Relaxed structures from a DFT study of an adlayer of C6H6 on Ru(10-11)

They can include metastable forms and reference structures, such as a clean host or a free molecule. Learned potentials proposed many of the starting structures, and made any amorphous part.

A slab (C24H24Ru96), relaxed in rev-vdW-DF2 with the first 48 atoms held:
144
Lattice="12.7002 0 0 -2.2867 12.4927 0 0 0 25" pbc="T T F"
Ru -0.196 1.928 6
Ru 6.154 1.928 6
Ru 1.54 4.01 6
Ru 7.89 4.01 6
Ru 3.275 6.092 6
Ru 9.625 6.092 6
Ru -1.339 8.174 6
Ru 5.011 8.174 6
Ru 0.396 10.256 6
Ru 6.746 10.256 6
Ru 2.132 12.338 6
Ru 8.482 12.338 6
Ru 2.401 1.528 6.343
Ru 8.751 1.528 6.343
Ru 4.136 3.61 6.343
Ru 10.486 3.61 6.343
Ru -0.478 5.692 6.343
Ru 5.872 5.692 6.343
Ru 1.257 7.774 6.343
Ru 7.607 7.774 6.343
Ru 2.993 9.856 6.343
Ru 9.343 9.856 6.343
Ru -1.622 11.938 6.343
Ru 4.728 11.938 6.343
Ru 4.419 1.61 8.058
Ru 10.769 1.61 8.058
Ru -0.196 3.692 8.058
Ru 6.154 3.692 8.058
Ru 1.54 5.774 8.058
Ru 7.89 5.774 8.058
Ru 3.275 7.856 8.058
Ru 9.625 7.856 8.058
Ru -1.339 9.939 8.058
Ru 5.011 9.939 8.058
Ru 0.396 12.021 8.058
Ru 6.746 12.021 8.058
Ru 0.665 1.21 8.401
Ru 7.015 1.21 8.401
Ru 2.401 3.292 8.401
Ru 8.751 3.292 8.401
Ru 4.136 5.374 8.401
Ru 10.486 5.374 8.401
Ru -0.478 7.456 8.401
Ru 5.872 7.456 8.401
Ru 1.257 9.539 8.401
Ru 7.607 9.539 8.401
Ru 2.993 11.621 8.401
Ru 9.343 11.621 8.401
Ru 2.675 1.301 10.146
Ru 9.024 1.3 10.146
Ru 4.392 3.391 10.105
Ru 10.74 3.392 10.104
Ru -0.215 5.481 10.106
Ru 6.134 5.482 10.105
Ru 1.53 7.546 10.146
Ru 7.881 7.548 10.146
Ru 3.247 9.638 10.104
Ru 9.599 9.637 10.105
Ru -1.36 11.729 10.105
Ru 4.991 11.727 10.106
Ru 5.289 0.905 10.5
Ru 11.64 0.907 10.502
Ru 0.644 2.994 10.5
Ru 6.994 2.993 10.5
Ru 2.392 5.047 10.499
Ru 8.74 5.046 10.501
Ru 4.147 7.154 10.502
Ru 10.496 7.151 10.5
Ru -0.499 9.239 10.5
Ru 5.851 9.24 10.5
Ru 1.246 11.292 10.501
Ru 7.599 11.293 10.499
Ru 4.467 5.102 12.107
Ru 10.816 5.1 12.107
Ru 3.322 11.347 12.107
Ru 9.674 11.348 12.107
Ru 0.963 0.928 12.164
Ru 7.311 0.927 12.16
Ru 2.736 3.055 12.16
Ru 9.086 3.052 12.165
Ru -0.182 7.173 12.16
Ru 6.17 7.174 12.165
Ru 1.592 9.298 12.165
Ru 7.943 9.301 12.16
Ru 3.586 0.542 12.433
Ru 9.936 0.542 12.433
Ru 2.442 6.788 12.433
Ru 8.793 6.788 12.433
Ru 5.337 2.64 12.521
Ru 11.687 2.639 12.519
Ru 0.694 4.69 12.521
Ru 7.045 4.689 12.52
Ru 4.194 8.886 12.519
Ru 10.544 8.886 12.521
Ru -0.448 10.936 12.52
Ru 5.901 10.936 12.521
C 2.222 1.671 14.212
C 8.591 1.695 14.212
C 1.098 7.941 14.212
C 7.428 7.917 14.212
C 0.873 1.159 14.32
C 7.251 1.154 14.312
C 2.512 3.086 14.313
C 8.851 3.114 14.321
C -0.243 7.401 14.312
C 6.079 7.405 14.32
C 7.719 9.332 14.313
C 1.358 9.36 14.321
H 3.04 0.976 14.523
H 9.423 1.016 14.523
C -0.237 2.104 14.483
C 6.124 2.078 14.479
C 1.4 4.028 14.48
C 7.722 4.035 14.484
H 8.247 7.221 14.523
H 1.929 7.262 14.523
C -1.37 8.325 14.479
C 4.97 8.351 14.483
C 0.229 10.281 14.484
C 6.608 10.274 14.48
C 0.045 3.525 14.556
C 6.375 3.502 14.556
C -1.118 9.749 14.556
C 5.252 9.771 14.556
H 0.747 0.168 14.766
H 7.148 0.164 14.765
H 3.469 3.367 14.763
H 9.805 3.417 14.764
H -0.346 6.41 14.765
H 5.953 6.414 14.767
H 8.676 9.613 14.763
H 2.312 9.663 14.764
H 5.264 1.688 15.035
H 11.6 1.736 15.049
H 1.629 4.945 15.034
H 7.928 4.951 15.049
H 10.471 7.935 15.035
H 4.107 7.983 15.049
H 0.435 11.197 15.048
H 6.837 11.191 15.033
H 5.623 4.117 15.056
H -0.695 4.154 15.056
H -1.87 10.363 15.056
H 4.513 10.4 15.057

A slab (C24H24Ru96), relaxed in rev-vdW-DF2 with the first 48 atoms held:
144
Lattice="12.7002 0 0 -2.2867 12.4927 0 0 0 25" pbc="T T F"
Ru -0.196 1.928 6
Ru 6.154 1.928 6
Ru 1.54 4.01 6
Ru 7.89 4.01 6
Ru 3.275 6.092 6
Ru 9.625 6.092 6
Ru -1.339 8.174 6
Ru 5.011 8.174 6
Ru 0.396 10.256 6
Ru 6.746 10.256 6
Ru 2.132 12.338 6
Ru 8.482 12.338 6
Ru 2.401 1.528 6.343
Ru 8.751 1.528 6.343
Ru 4.136 3.61 6.343
Ru 10.486 3.61 6.343
Ru -0.478 5.692 6.343
Ru 5.872 5.692 6.343
Ru 1.257 7.774 6.343
Ru 7.607 7.774 6.343
Ru 2.993 9.856 6.343
Ru 9.343 9.856 6.343
Ru -1.622 11.938 6.343
Ru 4.728 11.938 6.343
Ru 4.419 1.61 8.058
Ru 10.769 1.61 8.058
Ru -0.196 3.692 8.058
Ru 6.154 3.692 8.058
Ru 1.54 5.774 8.058
Ru 7.89 5.774 8.058
Ru 3.275 7.856 8.058
Ru 9.625 7.856 8.058
Ru -1.339 9.939 8.058
Ru 5.011 9.939 8.058
Ru 0.396 12.021 8.058
Ru 6.746 12.021 8.058
Ru 0.665 1.21 8.401
Ru 7.015 1.21 8.401
Ru 2.401 3.292 8.401
Ru 8.751 3.292 8.401
Ru 4.136 5.374 8.401
Ru 10.486 5.374 8.401
Ru -0.478 7.456 8.401
Ru 5.872 7.456 8.401
Ru 1.257 9.539 8.401
Ru 7.607 9.539 8.401
Ru 2.993 11.621 8.401
Ru 9.343 11.621 8.401
Ru 2.657 1.313 10.095
Ru 9.009 1.311 10.091
Ru 4.41 3.388 10.117
Ru 10.758 3.389 10.108
Ru 1.523 7.545 10.144
Ru 7.874 7.544 10.142
Ru 3.261 9.637 10.149
Ru 9.61 9.637 10.147
Ru -1.351 11.716 10.14
Ru 5 11.717 10.14
Ru -0.215 5.468 10.159
Ru 6.134 5.47 10.165
Ru 5.261 0.903 10.504
Ru 11.612 0.903 10.503
Ru 0.657 2.962 10.486
Ru 7.011 2.965 10.48
Ru 2.403 5.052 10.476
Ru 8.752 5.052 10.474
Ru 4.118 7.156 10.494
Ru 10.469 7.156 10.494
Ru -0.481 9.217 10.491
Ru 5.872 9.219 10.489
Ru 1.27 11.328 10.509
Ru 7.621 11.327 10.509
Ru 7.343 0.983 12.146
Ru 2.723 3.014 12.102
Ru 9.079 3.01 12.096
Ru 1.545 9.298 12.134
Ru 7.901 9.295 12.133
Ru 0.991 0.982 12.151
Ru 4.445 5.106 12.174
Ru 10.787 5.102 12.159
Ru -0.162 7.158 12.218
Ru 6.188 7.163 12.216
Ru 3.304 11.36 12.206
Ru 9.644 11.356 12.197
Ru 0.706 4.692 12.411
Ru 7.062 4.69 12.41
Ru -0.451 10.966 12.43
Ru 5.901 10.966 12.427
Ru 3.586 0.546 12.495
Ru 9.934 0.551 12.507
Ru 5.301 2.618 12.517
Ru 11.654 2.621 12.521
Ru 2.433 6.813 12.481
Ru 8.787 6.814 12.488
Ru 4.17 8.87 12.469
Ru 10.529 8.866 12.468
C -1.916 12.051 14.238
C 7.131 0.928 14.29
C 0.768 0.957 14.297
C 11.011 5.415 14.291
C 4.738 5.46 14.299
C -0.592 6.394 14.287
C 5.784 6.494 14.296
C 4.387 12.036 14.252
C 3.349 5.878 14.425
C 9.646 5.904 14.441
C -0.9 7.806 14.372
C 5.398 7.888 14.373
C 2.991 11.711 14.373
C 9.403 11.659 14.36
C 10.653 0.188 14.509
C 4.284 0.282 14.517
C -0.271 1.975 14.482
C 6.136 1.987 14.48
C 4.015 8.292 14.537
C 10.438 8.282 14.537
C 11.047 1.587 14.572
C 4.743 1.665 14.579
C 2.977 7.256 14.563
C 9.351 7.298 14.574
H -1.154 11.299 14.554
H 5.112 11.259 14.581
H -0.104 8.473 14.711
H 6.161 8.595 14.708
H 8.104 1.104 14.757
H 1.735 1.174 14.757
H 4.993 4.524 14.806
H 11.223 4.466 14.792
H 2.648 5.111 14.765
H 8.914 5.173 14.793
H 0.346 6.072 14.756
H 6.727 6.23 14.787
H 2.71 10.732 14.765
H 9.174 10.674 14.767
H 0.044 2.892 14.989
H 6.497 2.903 14.957
H 3.406 0.028 15.122
H 10.35 2.277 15.053
H 4.076 2.385 15.06
H 2.058 7.488 15.111
H 8.439 7.587 15.106
H 7.493 12.382 15.102
H 3.844 9.181 15.154
H 10.32 9.173 15.163

A slab (C24H24Ru96), relaxed in rev-vdW-DF2 with the first 48 atoms held:
144
Lattice="12.7002 0 0 -2.2867 12.4927 0 0 0 25" pbc="T T F"
Ru -0.196 1.928 6
Ru 6.154 1.928 6
Ru 1.54 4.01 6
Ru 7.89 4.01 6
Ru 3.275 6.092 6
Ru 9.625 6.092 6
Ru -1.339 8.174 6
Ru 5.011 8.174 6
Ru 0.396 10.256 6
Ru 6.746 10.256 6
Ru 2.132 12.338 6
Ru 8.482 12.338 6
Ru 2.401 1.528 6.343
Ru 8.751 1.528 6.343
Ru 4.136 3.61 6.343
Ru 10.486 3.61 6.343
Ru -0.478 5.692 6.343
Ru 5.872 5.692 6.343
Ru 1.257 7.774 6.343
Ru 7.607 7.774 6.343
Ru 2.993 9.856 6.343
Ru 9.343 9.856 6.343
Ru -1.622 11.938 6.343
Ru 4.728 11.938 6.343
Ru 4.419 1.61 8.058
Ru 10.769 1.61 8.058
Ru -0.196 3.692 8.058
Ru 6.154 3.692 8.058
Ru 1.54 5.774 8.058
Ru 7.89 5.774 8.058
Ru 3.275 7.856 8.058
Ru 9.625 7.856 8.058
Ru -1.339 9.939 8.058
Ru 5.011 9.939 8.058
Ru 0.396 12.021 8.058
Ru 6.746 12.021 8.058
Ru 0.665 1.21 8.401
Ru 7.015 1.21 8.401
Ru 2.401 3.292 8.401
Ru 8.751 3.292 8.401
Ru 4.136 5.374 8.401
Ru 10.486 5.374 8.401
Ru -0.478 7.456 8.401
Ru 5.872 7.456 8.401
Ru 1.257 9.539 8.401
Ru 7.607 9.539 8.401
Ru 2.993 11.621 8.401
Ru 9.343 11.621 8.401
Ru 2.667 1.299 10.136
Ru 9.017 1.299 10.136
Ru 4.401 3.398 10.14
Ru 10.751 3.398 10.14
Ru -0.231 5.482 10.103
Ru 6.119 5.482 10.103
Ru 1.519 7.564 10.097
Ru 7.869 7.564 10.097
Ru 3.271 9.629 10.153
Ru 9.622 9.629 10.153
Ru -1.344 11.701 10.15
Ru 5.006 11.701 10.15
Ru 5.282 0.89 10.492
Ru 11.632 0.89 10.492
Ru 0.661 2.994 10.503
Ru 7.012 2.995 10.503
Ru 2.369 5.067 10.505
Ru 8.719 5.067 10.505
Ru 4.113 7.135 10.5
Ru 10.463 7.135 10.5
Ru -0.486 9.217 10.472
Ru 5.864 9.217 10.472
Ru 1.277 11.314 10.483
Ru 7.627 11.314 10.484
Ru 0.966 0.974 12.129
Ru 7.316 0.974 12.129
Ru -0.148 7.191 12.097
Ru 6.202 7.191 12.097
Ru 1.584 9.235 12.105
Ru 7.934 9.235 12.105
Ru 2.674 3.028 12.171
Ru 9.024 3.028 12.171
Ru 4.449 5.158 12.157
Ru 10.8 5.158 12.157
Ru 3.306 11.355 12.214
Ru 9.656 11.355 12.215
Ru 3.554 0.571 12.379
Ru 9.905 0.571 12.379
Ru 5.278 2.631 12.436
Ru 11.629 2.631 12.436
Ru 0.693 4.732 12.528
Ru 7.043 4.732 12.528
Ru 2.391 6.801 12.534
Ru 8.741 6.801 12.534
Ru 4.173 8.834 12.537
Ru 10.524 8.834 12.537
Ru -0.33 10.977 12.512
Ru 6.02 10.977 12.512
C 3.908 3.704 14.2
C 10.258 3.704 14.2
C 2.557 3.2 14.326
C 8.907 3.2 14.326
C 4.203 5.12 14.305
C 10.553 5.12 14.305
C 3.271 10.996 14.384
C 9.621 10.996 14.385
C -2.004 11.941 14.398
C 4.347 11.941 14.398
H 4.719 2.995 14.509
H 11.069 2.994 14.509
C 1.451 4.146 14.489
C 7.8 4.146 14.49
C 3.092 6.064 14.47
C 9.443 6.063 14.469
C 3.574 9.57 14.533
C 9.924 9.57 14.533
H 0.048 0.501 14.594
H 6.399 0.501 14.594
C 1.734 5.564 14.555
C 8.084 5.565 14.555
C -1.415 9.121 14.588
C 4.935 9.121 14.588
C -0.336 10.101 14.563
C 6.014 10.101 14.563
C -0.639 11.502 14.579
C 5.712 11.501 14.579
H 2.287 11.342 14.712
H 8.637 11.341 14.713
H 2.435 2.204 14.765
H 8.784 2.204 14.765
H 5.155 5.394 14.772
H 11.505 5.393 14.771
H 0.645 9.773 14.917
H 6.995 9.773 14.916
H 0.582 3.779 15.047
H 6.932 3.78 15.047
H 3.316 6.966 15.044
H 9.667 6.966 15.044
H -1.19 8.142 15.022
H 5.16 8.142 15.022
H 2.786 8.941 14.954
H 9.137 8.94 14.954
H 0.087 12.221 14.968
H 6.438 12.221 14.968
H 1.004 6.201 15.061
H 7.355 6.202 15.061

A slab (C30H30Ru96), relaxed in rev-vdW-DF2 with the first 48 atoms held:
156
Lattice="12.7002 0 0 -2.2867 12.4927 0 0 0 25" pbc="T T F"
Ru -0.196 1.928 6
Ru 6.154 1.928 6
Ru 1.54 4.01 6
Ru 7.89 4.01 6
Ru 3.275 6.092 6
Ru 9.625 6.092 6
Ru -1.339 8.174 6
Ru 5.011 8.174 6
Ru 0.396 10.256 6
Ru 6.746 10.256 6
Ru 2.132 12.338 6
Ru 8.482 12.338 6
Ru 2.401 1.528 6.343
Ru 8.751 1.528 6.343
Ru 4.136 3.61 6.343
Ru 10.486 3.61 6.343
Ru -0.478 5.692 6.343
Ru 5.872 5.692 6.343
Ru 1.257 7.774 6.343
Ru 7.607 7.774 6.343
Ru 2.993 9.856 6.343
Ru 9.343 9.856 6.343
Ru -1.622 11.938 6.343
Ru 4.728 11.938 6.343
Ru 4.419 1.61 8.058
Ru 10.769 1.61 8.058
Ru -0.196 3.692 8.058
Ru 6.154 3.692 8.058
Ru 1.54 5.774 8.058
Ru 7.89 5.774 8.058
Ru 3.275 7.856 8.058
Ru 9.625 7.856 8.058
Ru -1.339 9.939 8.058
Ru 5.011 9.939 8.058
Ru 0.396 12.021 8.058
Ru 6.746 12.021 8.058
Ru 0.665 1.21 8.401
Ru 7.015 1.21 8.401
Ru 2.401 3.292 8.401
Ru 8.751 3.292 8.401
Ru 4.136 5.374 8.401
Ru 10.486 5.374 8.401
Ru -0.478 7.456 8.401
Ru 5.872 7.456 8.401
Ru 1.257 9.539 8.401
Ru 7.607 9.539 8.401
Ru 2.993 11.621 8.401
Ru 9.343 11.621 8.401
Ru 9.033 1.298 10.147
Ru 4.417 3.387 10.14
Ru -0.204 5.454 10.141
Ru 6.129 5.475 10.134
Ru 7.867 7.542 10.125
Ru 3.271 9.625 10.139
Ru 9.605 9.632 10.102
Ru -1.345 11.717 10.142
Ru 5.001 11.717 10.132
Ru 2.664 1.302 10.16
Ru 10.751 3.386 10.193
Ru 1.538 7.543 10.159
Ru 5.264 0.907 10.465
Ru 11.615 0.905 10.5
Ru 0.684 2.967 10.497
Ru 7.026 2.986 10.48
Ru 2.389 5.04 10.476
Ru 8.752 5.058 10.511
Ru 4.124 7.137 10.475
Ru 10.501 7.138 10.48
Ru -0.478 9.237 10.483
Ru 5.847 9.224 10.477
Ru 1.247 11.312 10.479
Ru 7.609 11.307 10.453
Ru 7.324 0.936 12.119
Ru 4.426 5.151 12.12
Ru 6.155 7.215 12.129
Ru 1.665 9.29 12.143
Ru 7.943 9.273 12.076
Ru 9.615 11.327 12.135
Ru 3.313 11.399 12.101
Ru 0.969 0.906 12.185
Ru 2.713 3.027 12.202
Ru 9.04 3.061 12.208
Ru 10.769 5.1 12.217
Ru -0.186 7.194 12.179
Ru 0.653 4.696 12.399
Ru 10.473 8.89 12.412
Ru 5.879 10.971 12.412
Ru 3.588 0.53 12.544
Ru 9.868 0.511 12.51
Ru 11.685 2.585 12.528
Ru 5.415 2.665 12.514
Ru 7.033 4.779 12.468
Ru 2.401 6.762 12.481
Ru 8.767 6.842 12.466
Ru -0.416 10.916 12.492
Ru 4.211 8.928 12.562
H 6.39 7.7 13.954
H 6.483 10.012 13.974
C -0.81 8.33 14.168
C 1.988 8.831 14.247
C -2.056 12.304 14.184
C -0.004 1.23 14.32
C 9.287 3.673 14.296
C 10.286 4.728 14.315
C 0.109 7.203 14.306
C 5.4 8.181 14.284
C 5.452 9.641 14.335
C -0.352 9.708 14.335
C 1.063 9.94 14.289
C 9.536 11.37 14.266
C 2.693 2.681 14.36
C 3.729 3.649 14.368
C 7.903 4.026 14.434
C 1.55 7.442 14.368
C 3.048 1.265 14.546
C 11.374 1.744 14.54
C 7.447 5.374 14.547
C 9.814 6.076 14.451
C 8.214 11.909 14.481
C 10.265 0.801 14.636
C 4.414 0.85 14.586
C 5.453 1.856 14.56
C 5.083 3.239 14.574
H 3.467 4.694 14.567
C 8.437 6.439 14.569
H 10.885 8.208 14.592
H -1.117 11.964 14.613
H 1.723 3.053 14.693
H 2.967 9.068 14.657
H 9.732 10.386 14.704
H 1.454 10.877 14.677
H 0.768 1.782 14.832
H 7.307 3.222 14.839
H 11.236 4.512 14.814
H -0.25 6.291 14.792
H 6.441 1.562 14.928
H 9.52 2.781 14.852
H 10.527 6.755 14.882
H 7.464 11.228 14.874
H 5.729 3.981 15.016
H 2.334 0.634 15.072
H 6.509 5.578 15.067
H 2.127 6.806 15.06
H 8.203 7.361 15.113
H -0.921 10.266 15.088
H 2.385 12.389 15.056
H 9.356 1.08 15.175
H 11.341 2.621 15.192
H 4.723 6.404 15.36
C 4.776 7.495 15.386
C 4.901 10.317 15.483
H 4.968 11.408 15.526
C 4.268 8.182 16.461
C 4.332 9.607 16.512
H 3.808 7.635 17.287
H 3.928 10.133 17.38

A slab (C30H30Ru96), relaxed in rev-vdW-DF2 with the first 48 atoms held:
156
Lattice="12.7002 0 0 -2.2867 12.4927 0 0 0 25" pbc="T T F"
Ru -0.196 1.928 6
Ru 6.154 1.928 6
Ru 1.54 4.01 6
Ru 7.89 4.01 6
Ru 3.275 6.092 6
Ru 9.625 6.092 6
Ru -1.339 8.174 6
Ru 5.011 8.174 6
Ru 0.396 10.256 6
Ru 6.746 10.256 6
Ru 2.132 12.338 6
Ru 8.482 12.338 6
Ru 2.401 1.528 6.343
Ru 8.751 1.528 6.343
Ru 4.136 3.61 6.343
Ru 10.486 3.61 6.343
Ru -0.478 5.692 6.343
Ru 5.872 5.692 6.343
Ru 1.257 7.774 6.343
Ru 7.607 7.774 6.343
Ru 2.993 9.856 6.343
Ru 9.343 9.856 6.343
Ru -1.622 11.938 6.343
Ru 4.728 11.938 6.343
Ru 4.419 1.61 8.058
Ru 10.769 1.61 8.058
Ru -0.196 3.692 8.058
Ru 6.154 3.692 8.058
Ru 1.54 5.774 8.058
Ru 7.89 5.774 8.058
Ru 3.275 7.856 8.058
Ru 9.625 7.856 8.058
Ru -1.339 9.939 8.058
Ru 5.011 9.939 8.058
Ru 0.396 12.021 8.058
Ru 6.746 12.021 8.058
Ru 0.665 1.21 8.401
Ru 7.015 1.21 8.401
Ru 2.401 3.292 8.401
Ru 8.751 3.292 8.401
Ru 4.136 5.374 8.401
Ru 10.486 5.374 8.401
Ru -0.478 7.456 8.401
Ru 5.872 7.456 8.401
Ru 1.257 9.539 8.401
Ru 7.607 9.539 8.401
Ru 2.993 11.621 8.401
Ru 9.343 11.621 8.401
Ru 2.666 1.297 10.136
Ru 4.414 3.379 10.148
Ru 6.139 5.468 10.135
Ru 7.867 7.543 10.13
Ru 3.268 9.639 10.13
Ru 9.609 9.621 10.13
Ru -1.345 11.705 10.133
Ru 5.009 11.728 10.139
Ru 9.02 1.32 10.155
Ru 10.749 3.389 10.161
Ru -0.214 5.453 10.151
Ru 1.545 7.546 10.157
Ru 5.267 0.917 10.468
Ru 11.618 0.897 10.504
Ru 0.687 2.956 10.505
Ru 7.011 2.992 10.495
Ru 2.388 5.032 10.467
Ru 8.756 5.076 10.507
Ru 4.127 7.146 10.475
Ru 10.485 7.141 10.49
Ru -0.488 9.228 10.481
Ru 5.851 9.237 10.475
Ru 1.239 11.301 10.471
Ru 7.613 11.32 10.454
Ru 7.346 0.946 12.127
Ru 4.431 5.144 12.117
Ru 6.147 7.216 12.12
Ru 1.653 9.304 12.138
Ru 7.955 9.276 12.087
Ru 3.309 11.397 12.087
Ru 0.958 0.901 12.184
Ru 2.721 2.988 12.201
Ru 9.05 3.065 12.183
Ru 10.768 5.139 12.23
Ru -0.141 7.157 12.167
Ru 9.604 11.333 12.162
Ru 0.669 4.683 12.407
Ru 10.505 8.873 12.441
Ru 5.904 10.981 12.425
Ru 3.56 0.492 12.492
Ru 9.895 0.567 12.541
Ru 11.719 2.625 12.477
Ru 7.018 4.757 12.457
Ru 2.461 6.791 12.474
Ru 8.727 6.862 12.535
Ru 4.206 8.95 12.535
Ru -0.455 10.898 12.479
Ru 5.37 2.657 12.583
H 6.359 7.829 13.873
H 6.524 10.102 13.976
C 9.626 4.161 14.229
C -0.707 7.96 14.172
C 5.375 8.29 14.245
C 0.174 1.183 14.337
C 8.193 3.97 14.272
C 0.435 7.066 14.275
C 1.917 9.046 14.253
C -0.583 9.41 14.3
C 5.454 9.75 14.311
C 0.763 9.937 14.262
C 9.393 11.469 14.312
C -2.087 12.243 14.251
C 4.586 0.453 14.424
C 5.73 1.359 14.396
C 3.075 2.485 14.353
C 10.213 5.469 14.37
C 1.779 7.593 14.362
C 3.272 1.03 14.533
C 11.633 1.891 14.53
C 4.253 3.308 14.511
C 7.314 5.106 14.529
C 8.143 12.185 14.53
H 6.726 0.93 14.589
C 10.4 1.111 14.627
H 7.895 2.985 14.626
C 9.32 6.58 14.645
H 11.108 7.559 14.624
H -1.178 11.773 14.629
C 5.52 2.719 14.75
H 2.156 2.939 14.746
H 10.194 3.37 14.679
H 4.112 4.371 14.737
H 0.268 6.09 14.746
C 7.931 6.398 14.679
H 2.819 9.478 14.692
H 9.456 10.459 14.732
H 0.934 10.904 14.733
H 1.033 1.661 14.783
H 11.198 5.488 14.844
H 2.485 11.95 14.843
H 2.474 7.078 15.039
H -1.27 9.868 15.021
H 7.32 11.629 14.977
H 2.517 0.472 15.088
H 9.541 1.56 15.134
H 6.383 4.976 15.083
H 11.736 2.779 15.168
H 7.361 7.173 15.188
H 9.662 7.472 15.167
H 6.288 3.269 15.268
H 4.8 6.495 15.335
C 4.819 7.588 15.369
C 4.936 10.405 15.485
H 5.012 11.494 15.555
C 4.342 8.261 16.468
C 4.394 9.684 16.522
H 3.929 7.703 17.311
H 4.019 10.203 17.407

A slab (C30H30Ru96), relaxed in rev-vdW-DF2 with the first 48 atoms held:
156
Lattice="12.7002 0 0 -2.2867 12.4927 0 0 0 25" pbc="T T F"
Ru -0.196 1.928 6
Ru 6.154 1.928 6
Ru 1.54 4.01 6
Ru 7.89 4.01 6
Ru 3.275 6.092 6
Ru 9.625 6.092 6
Ru -1.339 8.174 6
Ru 5.011 8.174 6
Ru 0.396 10.256 6
Ru 6.746 10.256 6
Ru 2.132 12.338 6
Ru 8.482 12.338 6
Ru 2.401 1.528 6.343
Ru 8.751 1.528 6.343
Ru 4.136 3.61 6.343
Ru 10.486 3.61 6.343
Ru -0.478 5.692 6.343
Ru 5.872 5.692 6.343
Ru 1.257 7.774 6.343
Ru 7.607 7.774 6.343
Ru 2.993 9.856 6.343
Ru 9.343 9.856 6.343
Ru -1.622 11.938 6.343
Ru 4.728 11.938 6.343
Ru 4.419 1.61 8.058
Ru 10.769 1.61 8.058
Ru -0.196 3.692 8.058
Ru 6.154 3.692 8.058
Ru 1.54 5.774 8.058
Ru 7.89 5.774 8.058
Ru 3.275 7.856 8.058
Ru 9.625 7.856 8.058
Ru -1.339 9.939 8.058
Ru 5.011 9.939 8.058
Ru 0.396 12.021 8.058
Ru 6.746 12.021 8.058
Ru 0.665 1.21 8.401
Ru 7.015 1.21 8.401
Ru 2.401 3.292 8.401
Ru 8.751 3.292 8.401
Ru 4.136 5.374 8.401
Ru 10.486 5.374 8.401
Ru -0.478 7.456 8.401
Ru 5.872 7.456 8.401
Ru 1.257 9.539 8.401
Ru 7.607 9.539 8.401
Ru 2.993 11.621 8.401
Ru 9.343 11.621 8.401
Ru 2.666 1.297 10.136
Ru 4.414 3.38 10.147
Ru 6.138 5.469 10.134
Ru 7.867 7.543 10.13
Ru 3.268 9.64 10.13
Ru 9.609 9.622 10.13
Ru -1.345 11.706 10.133
Ru 5.009 11.729 10.139
Ru 9.02 1.32 10.155
Ru 10.749 3.389 10.162
Ru -0.214 5.453 10.151
Ru 1.545 7.546 10.158
Ru 5.267 0.917 10.468
Ru 11.617 0.898 10.504
Ru 0.687 2.957 10.504
Ru 7.011 2.992 10.495
Ru 2.388 5.032 10.467
Ru 8.756 5.076 10.508
Ru 4.126 7.147 10.475
Ru 10.485 7.142 10.49
Ru -0.489 9.229 10.481
Ru 5.851 9.237 10.476
Ru 1.239 11.301 10.471
Ru 7.613 11.32 10.454
Ru 7.345 0.948 12.126
Ru 4.431 5.145 12.117
Ru 6.147 7.216 12.119
Ru 1.653 9.306 12.137
Ru 7.954 9.276 12.087
Ru 3.309 11.398 12.087
Ru 0.958 0.902 12.183
Ru 2.719 2.989 12.2
Ru 9.049 3.067 12.184
Ru 10.767 5.14 12.23
Ru -0.141 7.158 12.168
Ru 9.604 11.334 12.163
Ru 0.668 4.684 12.407
Ru 10.504 8.874 12.441
Ru 5.903 10.982 12.425
Ru 3.56 0.493 12.493
Ru 9.893 0.568 12.54
Ru 11.718 2.625 12.478
Ru 7.017 4.759 12.458
Ru 2.461 6.793 12.475
Ru 8.726 6.863 12.535
Ru 4.207 8.951 12.538
Ru -0.456 10.899 12.479
Ru 5.369 2.658 12.581
H 6.329 7.82 13.889
H 6.53 10.098 13.975
C 9.617 4.165 14.23
C -0.707 7.962 14.173
C -2.093 12.249 14.25
C 0.165 1.189 14.336
C 8.183 3.98 14.276
C 0.437 7.071 14.275
C 5.361 8.303 14.266
C 1.914 9.055 14.252
C -0.586 9.413 14.3
C 5.456 9.762 14.313
C 0.758 9.943 14.261
C 9.387 11.474 14.313
C 4.577 0.466 14.43
C 5.72 1.372 14.403
C 3.063 2.496 14.351
C 10.209 5.471 14.37
C 1.78 7.6 14.361
C 3.262 1.042 14.532
C 11.624 1.896 14.531
C 4.24 3.321 14.505
C 7.308 5.119 14.53
C 8.137 12.188 14.531
H 6.716 0.945 14.6
C 10.392 1.114 14.627
H 7.882 2.995 14.63
C 9.319 6.585 14.645
H 11.11 7.559 14.626
H -1.184 11.78 14.629
C 5.507 2.734 14.748
H 2.144 2.949 14.745
H 10.182 3.372 14.68
H 4.098 4.384 14.727
H 0.271 6.095 14.747
C 7.93 6.409 14.675
H 2.815 9.49 14.69
H 9.452 10.464 14.734
H 0.928 10.91 14.733
H 1.024 1.669 14.78
H 11.194 5.487 14.844
H 2.475 11.964 14.85
H 2.477 7.088 15.037
H -1.276 9.87 15.021
H 7.314 11.631 14.978
H 2.506 0.483 15.085
H 9.532 1.562 15.134
H 6.375 4.995 15.081
H 11.725 2.784 15.169
H 7.363 7.189 15.182
H 9.664 7.477 15.165
H 6.274 3.288 15.266
H 4.779 6.526 15.38
C 4.802 7.619 15.399
C 4.94 10.437 15.476
H 5.023 11.525 15.533
C 4.329 8.309 16.487
C 4.39 9.734 16.522
H 3.912 7.767 17.338
H 4.016 10.267 17.398
